Relaxed structures from a DFT study of NH2NH adsorbed on Mo(110) precovered with 2.7 CH2CHCH2 per nm²

They can include metastable forms and reference structures, such as a clean host or a free molecule. Learned potentials proposed many of the starting structures, and made any amorphous part.

A slab (C9H18Mo64N2), relaxed in rev-vdW-DF2 with the first 32 atoms held:
93
Lattice="10.9074 0 0 -3.6358 10.2836 0 0 0 22.5" pbc="T T F"
Mo 0 0 6
Mo 2.727 0 6
Mo 5.454 0 6
Mo 8.181 0 6
Mo -0.909 2.571 6
Mo 1.818 2.571 6
Mo 4.545 2.571 6
Mo 7.272 2.571 6
Mo -1.818 5.142 6
Mo 0.909 5.142 6
Mo 3.636 5.142 6
Mo 6.363 5.142 6
Mo -2.727 7.713 6
Mo 0 7.713 6
Mo 2.727 7.713 6
Mo 5.454 7.713 6
Mo 0.909 1.285 8.226
Mo 3.636 1.285 8.226
Mo 6.363 1.285 8.226
Mo 9.089 1.285 8.226
Mo 0 3.856 8.226
Mo 2.727 3.856 8.226
Mo 5.454 3.856 8.226
Mo 8.181 3.856 8.226
Mo -0.909 6.427 8.226
Mo 1.818 6.427 8.226
Mo 4.545 6.427 8.226
Mo 7.272 6.427 8.226
Mo -1.818 8.998 8.226
Mo 0.909 8.998 8.226
Mo 3.636 8.998 8.226
Mo 6.363 8.998 8.226
Mo 0.907 5.136 10.426
Mo 6.378 5.13 10.446
Mo -0.908 10.271 10.421
Mo 4.539 10.277 10.441
Mo -0.915 2.59 10.454
Mo 1.821 2.567 10.466
Mo 4.548 2.587 10.496
Mo 7.262 2.572 10.473
Mo 3.646 5.147 10.468
Mo -1.806 5.155 10.46
Mo -0.011 7.714 10.489
Mo 2.714 7.718 10.466
Mo 5.442 7.723 10.479
Mo 8.169 7.707 10.469
Mo -3.632 10.274 10.461
Mo 1.821 10.28 10.473
Mo 0.948 1.232 12.582
Mo 3.649 1.272 12.643
Mo 6.415 1.325 12.63
Mo 9.148 1.294 12.589
Mo 0.007 3.823 12.634
Mo 2.66 3.905 12.617
Mo -0.855 6.395 12.596
Mo 1.842 6.435 12.634
Mo 4.61 6.417 12.578
Mo 7.295 6.469 12.639
Mo 6.337 9.103 12.639
Mo 5.39 3.868 12.726
Mo 8.14 3.873 12.703
Mo -1.792 8.966 12.742
Mo 0.885 9.107 12.656
Mo 3.617 8.993 12.767
N 3.84 3.542 14.339
C 9.343 2.901 14.401
C 3.337 7.216 14.369
C -2.152 7.291 14.392
C 6.864 3.02 14.501
C -3.092 9.59 14.537
H 9.302 1.781 14.632
H 2.34 6.684 14.621
H 7.733 6.82 14.643
C 2.235 9.4 14.641
H 6.845 1.901 14.695
H 6.769 9.172 14.712
N 3.722 2.151 14.756
H -0.602 3.305 14.807
C 8.154 3.624 14.843
H -1.358 6.617 14.812
H 4.175 6.58 14.767
H 1.243 8.857 14.758
C 3.388 8.573 14.913
C -2.018 8.667 14.882
H 0.6 0.306 15.008
H 6.039 3.524 15.033
H 5.837 0.072 15.178
H 3.737 4.163 15.154
H 2.845 2.018 15.279
H 4.516 1.869 15.353
H 8.215 4.455 15.551
H -1.246 8.925 15.612
H 4.149 8.86 15.643

A slab (C9H18Mo64N2), relaxed in rev-vdW-DF2 with the first 32 atoms held:
93
Lattice="10.9074 0 0 -3.6358 10.2836 0 0 0 22.5" pbc="T T F"
Mo 0 0 6
Mo 2.727 0 6
Mo 5.454 0 6
Mo 8.181 0 6
Mo -0.909 2.571 6
Mo 1.818 2.571 6
Mo 4.545 2.571 6
Mo 7.272 2.571 6
Mo -1.818 5.142 6
Mo 0.909 5.142 6
Mo 3.636 5.142 6
Mo 6.363 5.142 6
Mo -2.727 7.713 6
Mo 0 7.713 6
Mo 2.727 7.713 6
Mo 5.454 7.713 6
Mo 0.909 1.285 8.226
Mo 3.636 1.285 8.226
Mo 6.363 1.285 8.226
Mo 9.089 1.285 8.226
Mo 0 3.856 8.226
Mo 2.727 3.856 8.226
Mo 5.454 3.856 8.226
Mo 8.181 3.856 8.226
Mo -0.909 6.427 8.226
Mo 1.818 6.427 8.226
Mo 4.545 6.427 8.226
Mo 7.272 6.427 8.226
Mo -1.818 8.998 8.226
Mo 0.909 8.998 8.226
Mo 3.636 8.998 8.226
Mo 6.363 8.998 8.226
Mo 4.551 2.58 10.434
Mo 3.643 5.123 10.449
Mo 2.738 7.692 10.444
Mo 0.003 0.001 10.495
Mo 2.74 0.006 10.46
Mo 7.272 2.547 10.456
Mo 1.817 2.556 10.455
Mo 9.989 2.569 10.468
Mo -1.807 5.144 10.501
Mo 0.902 5.139 10.47
Mo 6.366 5.142 10.47
Mo -2.713 7.708 10.469
Mo -0.01 7.733 10.457
Mo 5.466 7.711 10.454
Mo 1.83 10.282 10.462
Mo 4.553 10.261 10.473
Mo 3.655 1.282 12.614
Mo 6.301 1.3 12.598
Mo 0.896 1.364 12.603
Mo 0.075 3.846 12.646
Mo 5.563 3.85 12.629
Mo 2.756 3.899 12.631
Mo 1.833 6.446 12.556
Mo 7.244 6.456 12.631
Mo 0.951 8.908 12.617
Mo 3.625 9.009 12.632
Mo 8.205 3.847 12.655
Mo -0.942 6.38 12.712
Mo 4.541 6.436 12.708
Mo -1.772 9.009 12.741
Mo 6.426 8.963 12.659
Mo 9.053 1.222 12.768
C 7.418 0.331 14.375
C 2.258 0.489 14.356
N -0.704 4.91 14.35
C 3.092 5.569 14.377
C 5.582 5.452 14.488
C 9.847 0.011 14.639
H 3.291 0.947 14.608
H 2.976 4.454 14.648
C -0.447 8.484 14.557
H 3.604 9.495 14.623
H 5.569 4.331 14.705
H 0.603 8.916 14.695
H 6.024 9.174 14.738
H 6.536 0.889 14.792
H 1.503 1.203 14.776
N 8.946 4.294 14.765
H 2.211 6.12 14.797
C 4.354 6.162 14.844
C 8.685 0.822 14.91
H 6.5 5.888 14.941
C -1.521 9.408 14.871
H -0.492 7.512 15.069
H 10.743 0.287 15.195
H -0.1 5.055 15.172
H 9.136 3.437 15.303
H 8.387 4.946 15.334
H 4.351 6.97 15.581
H -2.286 9.155 15.61
H 8.69 1.571 15.709

A slab (C9H18Mo64N2), relaxed in rev-vdW-DF2 with the first 32 atoms held:
93
Lattice="10.9074 0 0 -3.6358 10.2836 0 0 0 22.5" pbc="T T F"
Mo 0 0 6
Mo 2.727 0 6
Mo 5.454 0 6
Mo 8.181 0 6
Mo -0.909 2.571 6
Mo 1.818 2.571 6
Mo 4.545 2.571 6
Mo 7.272 2.571 6
Mo -1.818 5.142 6
Mo 0.909 5.142 6
Mo 3.636 5.142 6
Mo 6.363 5.142 6
Mo -2.727 7.713 6
Mo 0 7.713 6
Mo 2.727 7.713 6
Mo 5.454 7.713 6
Mo 0.909 1.285 8.226
Mo 3.636 1.285 8.226
Mo 6.363 1.285 8.226
Mo 9.089 1.285 8.226
Mo 0 3.856 8.226
Mo 2.727 3.856 8.226
Mo 5.454 3.856 8.226
Mo 8.181 3.856 8.226
Mo -0.909 6.427 8.226
Mo 1.818 6.427 8.226
Mo 4.545 6.427 8.226
Mo 7.272 6.427 8.226
Mo -1.818 8.998 8.226
Mo 0.909 8.998 8.226
Mo 3.636 8.998 8.226
Mo 6.363 8.998 8.226
Mo 1.824 2.549 10.44
Mo 4.554 2.57 10.446
Mo 9.985 2.578 10.447
Mo 2.73 7.701 10.447
Mo 2.736 0.01 10.47
Mo 5.457 0.003 10.485
Mo 7.271 2.547 10.463
Mo 0.911 5.14 10.45
Mo 3.644 5.125 10.451
Mo 6.366 5.147 10.482
Mo -1.822 5.152 10.495
Mo -2.706 7.704 10.475
Mo -0.003 7.742 10.454
Mo 5.461 7.709 10.455
Mo -3.635 10.28 10.49
Mo 4.535 10.278 10.48
Mo 3.641 1.314 12.636
Mo 0.864 1.359 12.59
Mo 0.047 3.814 12.581
Mo 5.513 3.848 12.621
Mo 8.275 3.841 12.643
Mo 2.727 3.882 12.614
Mo 1.756 6.437 12.578
Mo 0.974 8.942 12.643
Mo 6.405 8.932 12.601
Mo 3.644 8.985 12.63
Mo 6.306 1.357 12.668
Mo -0.897 6.367 12.654
Mo 4.538 6.388 12.711
Mo 7.269 6.502 12.687
Mo 9.039 1.241 12.773
Mo -1.751 9.087 12.753
C 2.971 5.515 14.338
N 8.631 6.086 14.325
C 2.156 0.559 14.359
C 5.12 9.7 14.374
H 3.151 1.099 14.617
C 7.62 1.57 14.649
H 2.838 4.401 14.618
C 5.431 5.335 14.57
C -0.369 8.664 14.618
H 4.119 9.173 14.616
H 6.645 0.987 14.746
H 5.344 4.212 14.736
H 2.072 6.06 14.742
H 0.622 9.208 14.74
H 1.33 1.211 14.758
N 8.548 4.699 14.752
C 4.219 6.084 14.846
H 5.94 9.044 14.78
C 8.789 0.77 14.919
C -1.524 9.485 14.901
H 6.312 5.736 15.088
H -2.262 6.712 15.143
H -0.313 7.69 15.118
H 7.538 2.513 15.194
H -1.476 4.399 15.189
H 7.777 4.572 15.428
H 4.204 6.904 15.57
H -2.277 9.204 15.643
H 9.541 1.065 15.655

A slab (C9H18Mo64N2), relaxed in rev-vdW-DF2 with the first 32 atoms held:
93
Lattice="10.9074 0 0 -3.6358 10.2836 0 0 0 22.5" pbc="T T F"
Mo 0 0 6
Mo 2.727 0 6
Mo 5.454 0 6
Mo 8.181 0 6
Mo -0.909 2.571 6
Mo 1.818 2.571 6
Mo 4.545 2.571 6
Mo 7.272 2.571 6
Mo -1.818 5.142 6
Mo 0.909 5.142 6
Mo 3.636 5.142 6
Mo 6.363 5.142 6
Mo -2.727 7.713 6
Mo 0 7.713 6
Mo 2.727 7.713 6
Mo 5.454 7.713 6
Mo 0.909 1.285 8.226
Mo 3.636 1.285 8.226
Mo 6.363 1.285 8.226
Mo 9.089 1.285 8.226
Mo 0 3.856 8.226
Mo 2.727 3.856 8.226
Mo 5.454 3.856 8.226
Mo 8.181 3.856 8.226
Mo -0.909 6.427 8.226
Mo 1.818 6.427 8.226
Mo 4.545 6.427 8.226
Mo 7.272 6.427 8.226
Mo -1.818 8.998 8.226
Mo 0.909 8.998 8.226
Mo 3.636 8.998 8.226
Mo 6.363 8.998 8.226
Mo 5.464 0.011 10.448
Mo 4.525 2.567 10.446
Mo -0.009 7.715 10.44
Mo 2.707 7.712 10.45
Mo 10.905 0 10.471
Mo -0.908 2.577 10.461
Mo 1.818 2.574 10.46
Mo 7.255 2.567 10.476
Mo -1.816 5.135 10.486
Mo 3.647 5.127 10.482
Mo 6.384 5.148 10.455
Mo 0.893 5.155 10.488
Mo -2.711 7.701 10.451
Mo 5.458 7.707 10.46
Mo -0.887 10.281 10.479
Mo 4.549 10.264 10.454
Mo 0.849 1.328 12.617
Mo 3.614 1.261 12.603
Mo 6.333 1.288 12.585
Mo 8.188 3.862 12.649
Mo 1.877 6.441 12.617
Mo 7.26 6.433 12.635
Mo 4.52 6.498 12.59
Mo -1.799 8.996 12.622
Mo 3.676 9.031 12.625
Mo 6.484 8.989 12.621
Mo 9.046 1.283 12.727
Mo 0.073 3.825 12.65
Mo 5.486 3.823 12.733
Mo 2.724 3.914 12.664
Mo -0.93 6.39 12.744
Mo 0.93 8.991 12.689
N -0.755 4.831 14.335
C 7.599 0.358 14.376
C 5.613 5.578 14.385
C 10.088 0.222 14.487
C 0.698 7.471 14.479
C -0.302 9.729 14.458
C 4.069 3.61 14.597
H 4.732 6.281 14.637
H 3.859 9.517 14.625
H 3.188 4.323 14.734
H -1.318 9.269 14.701
H 6.408 9.379 14.684
H 6.708 0.879 14.816
N 8.884 4.267 14.762
H 6.529 6.049 14.824
H -0.324 7.094 14.759
C 0.836 8.888 14.832
H 3.357 0.475 14.874
C 8.864 0.933 14.855
C 5.37 4.211 14.876
H 1.487 6.817 14.919
H 0.102 0.616 14.96
H 3.895 2.67 15.135
H -0.14 4.98 15.151
H 9.042 3.409 15.307
H 8.352 4.949 15.322
H 1.616 9.239 15.511
H 6.03 3.764 15.626
H 8.86 1.64 15.694
